Relaxed structures from a DFT study of these cases:
- tetrakis(dimethylamido)hafnium adsorbed on bare amorphous HfO2
- the reaction Hf(NMe2)4 → Hf(NMe2)3* + NMe2* (Hf(NMe2)4 = tetrakis(dimethylamido)hafnium) on bare amorphous HfO2

They can include metastable forms and reference structures, such as a clean host or a free molecule. Learned potentials proposed many of the starting structures, and made any amorphous part.

A slab (C8H30Hf29N4O59), relaxed in r2SCAN+rVV10 with the first 49 atoms held:
130
Lattice="11.0452 0 0 -0.3012 10.8186 0 0 0 32.5" pbc="T T F"
H 3.936 6.808 6
O 4.146 7.474 6.655
H 0.503 1.544 7.021
H 2.618 3.776 7.006
O 1.034 0.885 7.479
O 1.971 3.436 7.627
H 6.892 8.544 7.691
O 1.544 9.102 7.87
O 9.528 8.735 8.066
Hf 3.057 7.979 8.209
H 4.377 10.627 8.22
O 2.018 6.307 8.3
O 4.565 9.685 8.312
O 6.901 8.256 8.61
Hf -0.088 9.996 8.558
O 10.165 4.413 8.75
Hf 2.333 1.742 8.914
O 4.261 1.958 8.916
Hf 1.026 4.792 8.981
H 6.879 6.044 8.958
O 9.872 0.572 9.287
O 6.962 5.309 9.578
O 7.57 2.533 9.751
Hf 8.725 8.243 9.782
O 1.72 0.124 9.932
Hf 5.617 9.168 10.042
O 1.548 3.061 10.13
Hf 8.717 4.309 10.109
O 3.958 7.954 10.117
Hf 5.618 2.347 10.356
O 9.403 6.454 10.39
O 10.53 9.066 10.431
O 5.564 0.263 10.567
Hf 8.797 1.012 10.78
O 7.66 9.826 10.836
O 0.983 5.385 10.872
O 5.046 4.194 10.951
O 6.887 7.56 10.973
O 9.74 2.813 11.216
Hf 6.206 5.764 11.69
O 1.466 8.172 11.661
Hf 0.732 10.249 11.7
Hf -0.152 6.857 11.828
Hf 0.517 3.438 11.92
O 7.726 4.499 11.956
O 4.279 2.08 12.061
O 6.846 1.814 12.203
Hf 3.387 7.977 12.179
O 5.192 9.052 12.168
O 9.961 0.197 12.283
O 4.16 6.142 12.315
O 1.015 1.498 12.39
O 10.311 5.051 12.61
O 2.821 10.188 12.566
Hf 5.127 0.309 12.679
Hf 3.965 3.982 12.704
Hf 7.376 8.716 12.747
O 9.411 8.083 12.828
O 1.997 4.16 13.154
O 6.758 6.889 13.418
Hf 7.43 3.105 13.643
O 5.746 4.422 13.607
O 6.67 10.447 13.568
O 0.461 9.929 13.721
Hf 10.769 1.046 14.031
O 0.469 6.84 13.956
O -0.045 3.123 14.201
O 3.065 8.116 14.267
O 8.772 1.672 14.384
O 3.787 2.937 14.462
O 4.444 0.296 14.587
Hf 10.387 5.143 14.597
O 8.396 4.705 14.68
Hf 2.306 10.087 14.744
Hf 10.25 8.552 14.786
O 7.923 8.668 14.936
Hf 1.946 3.288 15.023
O 1.578 1.24 15.156
O 6.306 2.476 15.237
Hf 7.565 6.512 15.199
Hf 7.673 10.792 15.241
O 3.432 5.315 15.319
O 9.69 10.454 15.434
Hf 2.061 6.801 15.476
Hf 5.071 4.158 15.695
O 9.562 6.775 15.669
O 0.939 4.943 15.843
O 0.982 8.631 15.818
O 6.261 5.675 16.331
Hf 4.949 1.04 16.463
O 3.176 10.217 16.633
O 6.712 0.163 16.694
O 4.331 2.878 17.005
H 6.36 8.6 17.271
N 2.459 7.116 17.64
H 4.327 6.115 17.841
H 0.425 7.691 17.906
H 2.901 5.057 18.017
H 0.722 5.952 18.088
H 0.76 10.105 18.087
C 3.309 6.055 18.225
C 1.128 6.953 18.284
H 6.71 7.195 18.31
C 6.407 8.251 18.304
Hf 3.39 9.283 18.376
H 2.646 1.411 18.608
N 4.584 0.545 18.687
H 7.196 8.833 18.807
N 5.126 8.421 18.947
H 6.577 0.059 19.172
C 3.538 1.424 19.24
C 0.7 10.051 19.182
H 3.884 2.461 19.286
H 3.354 6.155 19.318
H 1.209 7.078 19.368
H -0.156 9.404 19.423
C 5.765 0.68 19.543
H 0.771 0.241 19.555
H 6.113 1.724 19.571
N 1.931 9.536 19.76
H 3.245 1.097 20.245
H 5.444 6.862 20.34
C 5.158 7.924 20.307
H 5.541 0.389 20.579
H 4.172 7.998 20.78
H 5.869 8.483 20.934
C 1.827 9.456 21.197
H 1.066 8.724 21.509
H 1.535 10.424 21.63
H 2.776 9.17 21.653

A slab (C8H30Hf29N4O59), relaxed in r2SCAN+rVV10 with the first 49 atoms held:
130
Lattice="11.0452 0 0 -0.3012 10.8186 0 0 0 32.5" pbc="T T F"
H 3.936 6.808 6
O 4.146 7.474 6.655
H 0.503 1.544 7.021
H 2.618 3.776 7.006
O 1.034 0.885 7.479
O 1.971 3.436 7.627
H 6.892 8.544 7.691
O 1.544 9.102 7.87
O 9.528 8.735 8.066
Hf 3.057 7.979 8.209
H 4.377 10.627 8.22
O 2.018 6.307 8.3
O 4.565 9.685 8.312
O 6.901 8.256 8.61
Hf -0.088 9.996 8.558
O 10.165 4.413 8.75
Hf 2.333 1.742 8.914
O 4.261 1.958 8.916
Hf 1.026 4.792 8.981
H 6.879 6.044 8.958
O 9.872 0.572 9.287
O 6.962 5.309 9.578
O 7.57 2.533 9.751
Hf 8.725 8.243 9.782
O 1.72 0.124 9.932
Hf 5.617 9.168 10.042
O 1.548 3.061 10.13
Hf 8.717 4.309 10.109
O 3.958 7.954 10.117
Hf 5.618 2.347 10.356
O 9.403 6.454 10.39
O 10.53 9.066 10.431
O 5.564 0.263 10.567
Hf 8.797 1.012 10.78
O 7.66 9.826 10.836
O 0.983 5.385 10.872
O 5.046 4.194 10.951
O 6.887 7.56 10.973
O 9.74 2.813 11.216
Hf 6.206 5.764 11.69
O 1.466 8.172 11.661
Hf 0.732 10.249 11.7
Hf -0.152 6.857 11.828
Hf 0.517 3.438 11.92
O 7.726 4.499 11.956
O 4.279 2.08 12.061
O 6.846 1.814 12.203
Hf 3.387 7.977 12.179
O 5.192 9.052 12.168
O 9.942 0.188 12.278
O 0.98 1.495 12.349
O 4.159 6.131 12.339
O 2.818 10.197 12.535
Hf 5.162 0.303 12.639
O 10.327 5.06 12.616
Hf 3.986 3.957 12.749
O 9.396 8.084 12.823
Hf 7.38 8.71 12.756
O 2.016 4.13 13.185
O 6.745 6.882 13.42
Hf 7.445 3.099 13.642
O 6.685 10.447 13.576
O 5.75 4.398 13.657
O 0.455 9.897 13.715
Hf 10.741 1.04 14.007
O 0.456 6.893 13.975
O -0.06 3.131 14.212
O 3.031 8.128 14.266
O 8.756 1.666 14.398
O 4.469 0.25 14.52
O 3.776 2.907 14.566
Hf 10.403 5.171 14.603
O 8.41 4.695 14.664
Hf 2.294 10.158 14.726
Hf 10.224 8.547 14.781
O 7.917 8.655 14.94
O 1.581 1.231 14.995
Hf 1.901 3.273 15.067
O 6.294 2.395 15.19
Hf 7.56 6.482 15.198
Hf 7.649 10.783 15.273
O 3.475 5.292 15.432
O 9.667 10.442 15.377
Hf 2.148 6.801 15.516
O 9.541 6.772 15.653
Hf 5.098 4.105 15.778
O 0.952 5.001 15.844
O 0.963 8.707 15.935
Hf 4.932 1.013 16.32
O 6.327 5.594 16.366
H 4.512 8.423 16.56
O 3.016 10.53 16.645
O 6.618 0.073 16.701
H 0.783 2.476 17.137
O 4.512 2.789 17.139
H 4.905 6.932 17.43
N 2.837 7.445 17.449
C 4.269 7.819 17.438
H 9.852 1.217 17.451
H 2.357 1.85 17.746
H 10.762 6.821 17.741
N 0.741 0.512 17.939
C 1.281 1.832 17.926
Hf 1.594 9.546 17.981
C 10.368 0.587 18.205
H 3.313 5.514 18.228
H 9.61 10.415 18.185
H 4.512 8.42 18.322
H 1.635 6.029 18.485
C 2.667 6.376 18.451
H 9.364 7.477 18.595
C 10.445 7.267 18.684
H 3.954 0.96 18.84
H 1.094 2.391 18.858
N 0.154 8.455 18.988
H 10.149 1.047 19.182
H 4.91 10.597 19.318
H 2.933 6.733 19.45
C 4.198 0.159 19.546
H 10.548 6.501 19.471
N 2.891 9.939 19.546
C 10.768 8.998 20.266
H 9.694 9.238 20.262
H 4.267 0.654 20.526
H 0.268 9.914 20.507
H 4.036 8.601 20.738
C 3.055 9.106 20.72
H 2.284 8.336 20.761
H -0.111 8.281 21.085
H 2.988 9.698 21.645

A slab (C8H30Hf29N4O59), relaxed in r2SCAN+rVV10 with the first 49 atoms held:
130
Lattice="11.0452 0 0 -0.3012 10.8186 0 0 0 32.5" pbc="T T F"
H 3.936 6.808 6
O 4.146 7.474 6.655
H 0.503 1.544 7.021
H 2.618 3.776 7.006
O 1.034 0.885 7.479
O 1.971 3.436 7.627
H 6.892 8.544 7.691
O 1.544 9.102 7.87
O 9.528 8.735 8.066
Hf 3.057 7.979 8.209
H 4.377 10.627 8.22
O 2.018 6.307 8.3
O 4.565 9.685 8.312
O 6.901 8.256 8.61
Hf -0.088 9.996 8.558
O 10.165 4.413 8.75
Hf 2.333 1.742 8.914
O 4.261 1.958 8.916
Hf 1.026 4.792 8.981
H 6.879 6.044 8.958
O 9.872 0.572 9.287
O 6.962 5.309 9.578
O 7.57 2.533 9.751
Hf 8.725 8.243 9.782
O 1.72 0.124 9.932
Hf 5.617 9.168 10.042
O 1.548 3.061 10.13
Hf 8.717 4.309 10.109
O 3.958 7.954 10.117
Hf 5.618 2.347 10.356
O 9.403 6.454 10.39
O 10.53 9.066 10.431
O 5.564 0.263 10.567
Hf 8.797 1.012 10.78
O 7.66 9.826 10.836
O 0.983 5.385 10.872
O 5.046 4.194 10.951
O 6.887 7.56 10.973
O 9.74 2.813 11.216
Hf 6.206 5.764 11.69
O 1.466 8.172 11.661
Hf 0.732 10.249 11.7
Hf -0.152 6.857 11.828
Hf 0.517 3.438 11.92
O 7.726 4.499 11.956
O 4.279 2.08 12.061
O 6.846 1.814 12.203
Hf 3.387 7.977 12.179
O 5.192 9.052 12.168
O 9.941 0.147 12.283
O 0.967 1.486 12.341
O 4.136 6.127 12.348
O 2.826 10.235 12.543
O 10.287 5.047 12.577
Hf 5.099 0.274 12.658
Hf 3.935 3.958 12.737
Hf 7.38 8.705 12.734
O 9.424 8.077 12.831
O 1.987 4.172 13.174
O 6.751 6.881 13.422
O 6.688 10.425 13.54
Hf 7.383 3.102 13.661
O 5.701 4.423 13.68
O 0.501 9.876 13.745
O 0.482 6.864 13.875
Hf 10.731 1.031 13.977
O -0.083 3.107 14.212
O 3.086 8.167 14.23
O 8.741 1.662 14.374
Hf 10.359 5.114 14.543
O 4.533 0.147 14.611
O 3.719 3.047 14.62
O 8.377 4.677 14.678
Hf 10.259 8.539 14.766
O 7.983 8.636 14.908
Hf 2.313 10.203 14.889
O 1.523 1.194 14.982
Hf 1.834 3.197 15.207
Hf 7.575 6.49 15.198
Hf 7.729 10.727 15.2
O 6.28 2.51 15.299
Hf 2.021 6.822 15.265
O 9.746 10.429 15.425
O 9.582 6.75 15.622
O 0.94 5.048 15.693
O 3.507 5.543 15.724
Hf 5.019 4.231 15.827
O 1.091 8.506 15.911
Hf 5.112 1.069 16.378
O 6.331 5.666 16.396
O 6.808 0.057 16.637
O 3.202 0.198 16.72
H 10.364 2.861 16.921
H 0.081 1.252 17.068
O 4.355 2.861 17.183
N 1.411 2.883 17.402
C 0.069 2.264 17.472
H 0.494 4.732 17.934
H 2.252 4.706 18.095
C 1.347 4.113 18.227
H 1.716 9.381 18.175
H 3.984 9.476 18.351
Hf 2.949 1.542 18.482
H 10.759 2.212 18.506
N 4.986 0.635 18.567
H 0.025 9.576 18.629
H 5.716 9.613 18.711
C 4.725 10.036 18.923
H 6.047 2.395 19.039
C 1.062 9.695 18.984
H 7.017 0.904 19.081
H 4.082 4.357 19.217
C 6.033 1.338 19.306
H 1.247 3.865 19.289
N 1.632 0.247 19.371
H 1.191 9.008 19.835
H 4.512 9.891 19.99
H 10.712 0.51 20.096
N 3.359 2.632 20.187
C 3.935 3.961 20.222
C 0.711 0.642 20.42
H 5.87 1.269 20.389
H 0.85 1.688 20.699
H 4.916 3.958 20.721
H 3.297 4.669 20.776
H 0.84 0.031 21.326
H 3.06 1.023 21.513
C 3.373 2.067 21.524
H 4.381 2.113 21.964
H 2.707 2.617 22.208

A slab (C8H30Hf29N4O59), relaxed in r2SCAN+rVV10 with the first 49 atoms held:
130
Lattice="11.0452 0 0 -0.3012 10.8186 0 0 0 32.5" pbc="T T F"
H 3.936 6.808 6
O 4.146 7.474 6.655
H 0.503 1.544 7.021
H 2.618 3.776 7.006
O 1.034 0.885 7.479
O 1.971 3.436 7.627
H 6.892 8.544 7.691
O 1.544 9.102 7.87
O 9.528 8.735 8.066
Hf 3.057 7.979 8.209
H 4.377 10.627 8.22
O 2.018 6.307 8.3
O 4.565 9.685 8.312
O 6.901 8.256 8.61
Hf -0.088 9.996 8.558
O 10.165 4.413 8.75
Hf 2.333 1.742 8.914
O 4.261 1.958 8.916
Hf 1.026 4.792 8.981
H 6.879 6.044 8.958
O 9.872 0.572 9.287
O 6.962 5.309 9.578
O 7.57 2.533 9.751
Hf 8.725 8.243 9.782
O 1.72 0.124 9.932
Hf 5.617 9.168 10.042
O 1.548 3.061 10.13
Hf 8.717 4.309 10.109
O 3.958 7.954 10.117
Hf 5.618 2.347 10.356
O 9.403 6.454 10.39
O 10.53 9.066 10.431
O 5.564 0.263 10.567
Hf 8.797 1.012 10.78
O 7.66 9.826 10.836
O 0.983 5.385 10.872
O 5.046 4.194 10.951
O 6.887 7.56 10.973
O 9.74 2.813 11.216
Hf 6.206 5.764 11.69
O 1.466 8.172 11.661
Hf 0.732 10.249 11.7
Hf -0.152 6.857 11.828
Hf 0.517 3.438 11.92
O 7.726 4.499 11.956
O 4.279 2.08 12.061
O 6.846 1.814 12.203
Hf 3.387 7.977 12.179
O 5.192 9.052 12.168
O 9.951 0.194 12.277
O 0.994 1.508 12.369
O 4.159 6.124 12.359
O 2.825 10.169 12.535
Hf 5.136 0.294 12.632
O 10.295 5.044 12.593
Hf 3.954 3.946 12.741
Hf 7.36 8.718 12.743
O 9.382 8.093 12.788
O 2.006 4.197 13.211
O 6.735 6.881 13.414
Hf 7.421 3.091 13.634
O 6.67 10.458 13.553
O 5.712 4.386 13.693
O 0.449 9.92 13.721
O 0.416 6.876 13.921
Hf 10.762 1.048 14.01
O -0.042 3.146 14.259
O 3.085 8.083 14.295
O 8.784 1.692 14.364
O 4.446 0.314 14.496
O 3.749 2.978 14.606
Hf 10.347 5.152 14.572
O 8.367 4.695 14.692
Hf 10.173 8.569 14.728
Hf 2.317 10.175 14.827
O 7.907 8.676 14.896
O 1.576 1.197 15.061
O 6.323 2.313 15.166
Hf 1.878 3.246 15.217
Hf 7.509 6.488 15.195
Hf 7.653 10.812 15.233
O 9.66 10.463 15.413
Hf 1.942 6.94 15.472
O 9.499 6.789 15.616
O 0.913 8.602 15.816
Hf 5.089 3.987 15.852
O 0.839 5.141 15.897
O 3.242 4.933 16.179
Hf 5 0.881 16.348
O 6.213 5.624 16.33
O 3.145 10.482 16.633
O 6.396 10.775 16.717
H 10.326 3.385 16.786
H 10.682 1.665 17.025
H 4.467 6.868 17.091
O 4.747 2.642 17.237
C 10.892 2.679 17.394
N 1.296 2.936 17.374
H 3.978 8.543 17.453
H 9.931 5.288 17.642
N 2.403 7.129 17.597
H 1.715 0.887 17.749
C 3.837 7.493 17.724
Hf 2.045 4.942 18.051
C 1.876 1.865 18.21
H 1.854 9.089 18.16
H 2.945 2.016 18.34
H 0.57 7.878 18.349
H 10.504 2.751 18.417
C 1.639 8.057 18.449
H 5.156 5.301 18.624
C 10.038 5.544 18.693
H 9.713 6.591 18.804
H 4.172 7.364 18.76
N 0.356 5.366 19.149
H 1.396 1.864 19.197
H 9.333 4.929 19.272
H 5.367 3.808 19.539
N 3.392 4.544 19.511
C 4.827 4.762 19.513
H 1.921 7.918 19.499
H 5.132 5.352 20.39
C 0.437 5.799 20.537
H 3.533 2.785 20.672
H 1.942 3.559 20.693
C 3.016 3.755 20.672
H 0.045 6.82 20.652
H 1.465 5.8 20.898
H 10.886 5.148 21.194
H 3.28 4.272 21.606

A slab (C8H30Hf29N4O59), relaxed in r2SCAN+rVV10 with the first 49 atoms held:
130
Lattice="11.0452 0 0 -0.3012 10.8186 0 0 0 32.5" pbc="T T F"
H 3.936 6.808 6
O 4.146 7.474 6.655
H 0.503 1.544 7.021
H 2.618 3.776 7.006
O 1.034 0.885 7.479
O 1.971 3.436 7.627
H 6.892 8.544 7.691
O 1.544 9.102 7.87
O 9.528 8.735 8.066
Hf 3.057 7.979 8.209
H 4.377 10.627 8.22
O 2.018 6.307 8.3
O 4.565 9.685 8.312
O 6.901 8.256 8.61
Hf -0.088 9.996 8.558
O 10.165 4.413 8.75
Hf 2.333 1.742 8.914
O 4.261 1.958 8.916
Hf 1.026 4.792 8.981
H 6.879 6.044 8.958
O 9.872 0.572 9.287
O 6.962 5.309 9.578
O 7.57 2.533 9.751
Hf 8.725 8.243 9.782
O 1.72 0.124 9.932
Hf 5.617 9.168 10.042
O 1.548 3.061 10.13
Hf 8.717 4.309 10.109
O 3.958 7.954 10.117
Hf 5.618 2.347 10.356
O 9.403 6.454 10.39
O 10.53 9.066 10.431
O 5.564 0.263 10.567
Hf 8.797 1.012 10.78
O 7.66 9.826 10.836
O 0.983 5.385 10.872
O 5.046 4.194 10.951
O 6.887 7.56 10.973
O 9.74 2.813 11.216
Hf 6.206 5.764 11.69
O 1.466 8.172 11.661
Hf 0.732 10.249 11.7
Hf -0.152 6.857 11.828
Hf 0.517 3.438 11.92
O 7.726 4.499 11.956
O 4.279 2.08 12.061
O 6.846 1.814 12.203
Hf 3.387 7.977 12.179
O 5.192 9.052 12.168
O 9.93 0.181 12.282
O 0.971 1.49 12.34
O 4.156 6.129 12.336
O 2.817 10.196 12.535
Hf 5.165 0.301 12.639
O 10.331 5.063 12.617
Hf 3.989 3.956 12.752
O 9.4 8.079 12.827
Hf 7.386 8.71 12.753
O 2.019 4.122 13.185
O 6.747 6.886 13.419
Hf 7.445 3.1 13.643
O 6.685 10.44 13.579
O 5.75 4.405 13.658
O 0.448 9.892 13.711
Hf 10.73 1.033 14
O 0.468 6.897 13.985
O -0.067 3.122 14.199
O 3.034 8.134 14.271
O 8.749 1.66 14.399
O 4.468 0.265 14.513
O 3.773 2.925 14.592
Hf 10.409 5.169 14.603
O 8.415 4.689 14.662
Hf 2.298 10.161 14.728
Hf 10.233 8.552 14.793
O 7.931 8.656 14.944
O 1.576 1.216 14.969
Hf 1.886 3.25 15.063
O 6.292 2.406 15.185
Hf 7.573 6.482 15.192
Hf 7.65 10.776 15.276
O 9.672 10.455 15.405
O 3.499 5.345 15.462
Hf 2.14 6.817 15.521
O 9.553 6.759 15.646
Hf 5.103 4.133 15.788
O 0.962 4.984 15.832
O 0.967 8.741 15.938
Hf 4.946 1.042 16.308
O 6.348 5.609 16.375
O 3.029 10.562 16.645
O 6.62 0.083 16.702
H 4.559 8.245 16.669
H 0.664 2.513 17.021
O 4.559 2.811 17.157
H 2.366 1.983 17.38
H 9.72 8.652 17.415
N 2.762 7.47 17.487
C 4.222 7.678 17.544
H 4.765 6.731 17.56
H 9.892 1.247 17.678
C 1.334 1.962 17.745
N 0.856 0.636 17.979
Hf 1.623 9.599 18.011
H 2.925 5.459 18.204
H 9.786 7.087 18.248
H 1.303 6.191 18.339
C 10.531 0.762 18.443
C 2.375 6.389 18.414
C 9.874 8.175 18.39
H 4.505 8.26 18.425
H 1.306 2.599 18.645
H 9.799 10.614 18.683
H 3.371 1.147 18.981
H 9.024 8.49 19.02
N 0.09 8.573 18.961
H 4.932 0.361 19.325
H 10.462 1.393 19.344
H 2.577 6.653 19.456
C 3.865 0.421 19.625
N 2.923 9.94 19.579
C 0.121 8.183 20.358
H 0.051 7.089 20.483
H 4.612 9.03 20.483
H 3.857 0.844 20.64
H 3.125 8.083 20.562
C 3.517 9.099 20.592
H 1.035 8.521 20.841
H 10.32 8.621 20.91
H 3.327 9.496 21.602

A slab (C8H30Hf29N4O59), relaxed in r2SCAN+rVV10 with the first 49 atoms held:
130
Lattice="11.0452 0 0 -0.3012 10.8186 0 0 0 32.5" pbc="T T F"
H 3.936 6.808 6
O 4.146 7.474 6.655
H 0.503 1.544 7.021
H 2.618 3.776 7.006
O 1.034 0.885 7.479
O 1.971 3.436 7.627
H 6.892 8.544 7.691
O 1.544 9.102 7.87
O 9.528 8.735 8.066
Hf 3.057 7.979 8.209
H 4.377 10.627 8.22
O 2.018 6.307 8.3
O 4.565 9.685 8.312
O 6.901 8.256 8.61
Hf -0.088 9.996 8.558
O 10.165 4.413 8.75
Hf 2.333 1.742 8.914
O 4.261 1.958 8.916
Hf 1.026 4.792 8.981
H 6.879 6.044 8.958
O 9.872 0.572 9.287
O 6.962 5.309 9.578
O 7.57 2.533 9.751
Hf 8.725 8.243 9.782
O 1.72 0.124 9.932
Hf 5.617 9.168 10.042
O 1.548 3.061 10.13
Hf 8.717 4.309 10.109
O 3.958 7.954 10.117
Hf 5.618 2.347 10.356
O 9.403 6.454 10.39
O 10.53 9.066 10.431
O 5.564 0.263 10.567
Hf 8.797 1.012 10.78
O 7.66 9.826 10.836
O 0.983 5.385 10.872
O 5.046 4.194 10.951
O 6.887 7.56 10.973
O 9.74 2.813 11.216
Hf 6.206 5.764 11.69
O 1.466 8.172 11.661
Hf 0.732 10.249 11.7
Hf -0.152 6.857 11.828
Hf 0.517 3.438 11.92
O 7.726 4.499 11.956
O 4.279 2.08 12.061
O 6.846 1.814 12.203
Hf 3.387 7.977 12.179
O 5.192 9.052 12.168
O 9.864 0.161 12.319
O 4.127 6.131 12.341
O 0.935 1.464 12.36
O 2.817 10.179 12.538
Hf 5.124 0.289 12.614
O 10.32 5.043 12.605
Hf 3.923 3.989 12.695
Hf 7.382 8.738 12.736
O 9.4 8.05 12.838
O 1.97 4.101 13.182
O 6.746 6.925 13.381
O 5.735 4.488 13.631
O 6.622 10.424 13.617
Hf 7.354 3.138 13.686
O 0.429 9.88 13.71
O 0.505 6.844 13.936
Hf 10.673 1.012 14.011
O -0.084 3.063 14.261
O 3.089 8.131 14.29
O 8.652 1.639 14.447
O 4.404 0.427 14.473
O 3.814 3.16 14.519
O 8.462 4.66 14.63
Hf 10.465 5.084 14.572
Hf 10.244 8.561 14.778
Hf 2.305 10.089 14.818
O 7.959 8.651 14.935
O 1.526 1.101 15.034
Hf 7.664 6.503 15.093
Hf 1.928 3.047 15.191
Hf 7.604 10.749 15.302
O 6.243 2.636 15.411
Hf 1.995 6.87 15.491
O 9.658 10.449 15.456
O 9.644 6.733 15.646
O 1.111 4.968 15.732
Hf 5.071 4.304 15.865
O 0.995 8.637 15.854
O 3.543 5.597 16.019
Hf 4.781 1.107 16.258
O 6.395 5.771 16.263
O 3.127 10.556 16.62
O 6.518 0.189 16.65
H 10.106 2.633 16.766
O 3.584 2.856 16.805
H 10.444 4.326 17.192
N 1.072 3.004 17.389
C 10.674 3.287 17.443
H 0.62 0.939 17.612
H 3.758 7.704 17.636
N 1.89 6.697 17.735
Hf 2.643 4.562 17.868
H 2.27 1.364 18.022
H -0.165 6.258 18.012
C 1.244 1.711 18.08
H 0.244 7.973 18.08
H 2.412 8.713 18.143
H 6.367 2.909 18.211
N 4.867 4.453 18.208
C 2.84 7.71 18.231
H 5.235 6.529 18.296
H 10.273 3.113 18.449
C 0.589 6.97 18.354
H 4.763 2.412 18.836
C 5.479 3.237 18.778
H 6.603 5.545 18.755
C 5.513 5.622 18.822
H 0.953 1.797 19.134
H 3.114 7.528 19.279
H 0.655 6.918 19.447
H 0.287 4.544 19.538
H 5.832 3.409 19.799
N 2.372 4.385 19.893
H 5.24 5.725 19.879
C 0.993 4.388 20.354
H 0.731 3.437 20.84
H 4.278 4.215 20.766
C 3.233 4.261 21.048
H 0.817 5.188 21.089
H 2.998 3.348 21.615
H 3.104 5.107 21.741

A slab (C8H30Hf29N4O59), relaxed in r2SCAN+rVV10 with the first 49 atoms held:
130
Lattice="11.0452 0 0 -0.3012 10.8186 0 0 0 32.5" pbc="T T F"
H 3.936 6.808 6
O 4.146 7.474 6.655
H 0.503 1.544 7.021
H 2.618 3.776 7.006
O 1.034 0.885 7.479
O 1.971 3.436 7.627
H 6.892 8.544 7.691
O 1.544 9.102 7.87
O 9.528 8.735 8.066
Hf 3.057 7.979 8.209
H 4.377 10.627 8.22
O 2.018 6.307 8.3
O 4.565 9.685 8.312
O 6.901 8.256 8.61
Hf -0.088 9.996 8.558
O 10.165 4.413 8.75
Hf 2.333 1.742 8.914
O 4.261 1.958 8.916
Hf 1.026 4.792 8.981
H 6.879 6.044 8.958
O 9.872 0.572 9.287
O 6.962 5.309 9.578
O 7.57 2.533 9.751
Hf 8.725 8.243 9.782
O 1.72 0.124 9.932
Hf 5.617 9.168 10.042
O 1.548 3.061 10.13
Hf 8.717 4.309 10.109
O 3.958 7.954 10.117
Hf 5.618 2.347 10.356
O 9.403 6.454 10.39
O 10.53 9.066 10.431
O 5.564 0.263 10.567
Hf 8.797 1.012 10.78
O 7.66 9.826 10.836
O 0.983 5.385 10.872
O 5.046 4.194 10.951
O 6.887 7.56 10.973
O 9.74 2.813 11.216
Hf 6.206 5.764 11.69
O 1.466 8.172 11.661
Hf 0.732 10.249 11.7
Hf -0.152 6.857 11.828
Hf 0.517 3.438 11.92
O 7.726 4.499 11.956
O 4.279 2.08 12.061
O 6.846 1.814 12.203
Hf 3.387 7.977 12.179
O 5.192 9.052 12.168
O 9.903 0.183 12.305
O 4.159 6.153 12.321
O 0.966 1.472 12.371
O 2.805 10.204 12.549
O 10.316 5.055 12.617
Hf 5.149 0.331 12.656
Hf 3.933 4.013 12.696
Hf 7.37 8.72 12.749
O 9.404 8.074 12.841
O 1.976 4.14 13.18
O 6.759 6.895 13.407
Hf 7.381 3.109 13.643
O 6.65 10.434 13.596
O 5.748 4.451 13.651
O 0.434 9.866 13.715
Hf 10.701 1.037 14.027
O 0.466 6.848 13.983
O 10.952 3.082 14.238
O 3.023 8.134 14.259
O 3.83 2.983 14.379
O 8.688 1.649 14.453
O 4.417 0.296 14.552
Hf 10.408 5.081 14.603
O 8.402 4.655 14.702
Hf 2.294 10.123 14.677
Hf 10.19 8.535 14.78
O 7.925 8.641 14.942
O 1.533 1.148 15.07
O 6.16 2.378 15.122
Hf 2.029 3.149 15.163
Hf 7.55 6.456 15.181
Hf 7.599 10.761 15.297
O 3.515 5.412 15.396
Hf 2.065 6.722 15.427
O 9.648 10.432 15.433
O 9.558 6.746 15.676
Hf 5.022 4.111 15.796
O 0.978 4.912 15.827
O 1.006 8.672 15.916
O 6.231 5.68 16.322
Hf 4.861 1.153 16.351
O 6.526 0.088 16.68
O 3.409 2.762 16.665
O 3.042 10.453 16.698
H 7.738 2.827 16.848
N 5.764 2.911 17.604
N 2.286 7.099 17.615
C 7.215 2.957 17.796
H 4.376 6.795 17.779
H 0.164 6.99 17.799
Hf 1.896 9.296 17.846
H 10.884 1.206 17.864
H 9.149 10.069 18.08
H 7.522 3.924 18.219
H 3.384 5.394 18.219
H 1.544 1.103 18.328
C 3.452 6.488 18.271
C 1.066 6.682 18.338
H 1.021 5.592 18.432
H 7.549 2.166 18.483
H 4.833 9.256 18.45
N 0.168 10.111 18.513
C 0.538 0.742 18.578
H 9.825 8.541 18.672
H 4.058 3.091 18.832
C 9.882 9.627 18.776
C 5.143 3.141 18.912
H 5.422 4.124 19.32
H 3.5 6.781 19.326
H 1.043 7.105 19.357
C 4.487 9.44 19.472
N 3.039 9.498 19.543
H 0.295 1.117 19.583
H 5.478 2.392 19.646
H 9.546 9.882 19.793
H 4.941 10.389 19.801
H 4.905 8.648 20.112
C 2.601 9.748 20.9
H 1.514 9.839 20.938
H 3.037 10.678 21.297
H 2.903 8.939 21.583
